Relaxed structures from a DFT study of the gas-phase silylation MoCl4 + SiH4 → Mo(SiH3)Cl3 + HCl

They can include metastable forms and fragments. Learned potentials proposed many of the starting structures.

The reactants' complex (4 Cl, 4 H, 1 Mo and 1 Si atoms, triplet), relaxed in ωB97X-D3(BJ):
10
pbc="F F F"
Mo -0.813 -0.956 -0.72
Cl 1.313 -1.494 -1.204
Cl -1.748 -1.981 1.032
Cl -1.822 -2.119 -2.36
Cl -1.594 1.083 -1.246
Si 0.963 1.132 0.874
H 0.226 2.21 1.568
H 2.102 0.63 1.673
H 1.374 1.522 -0.485
H 0 -0.028 0.867
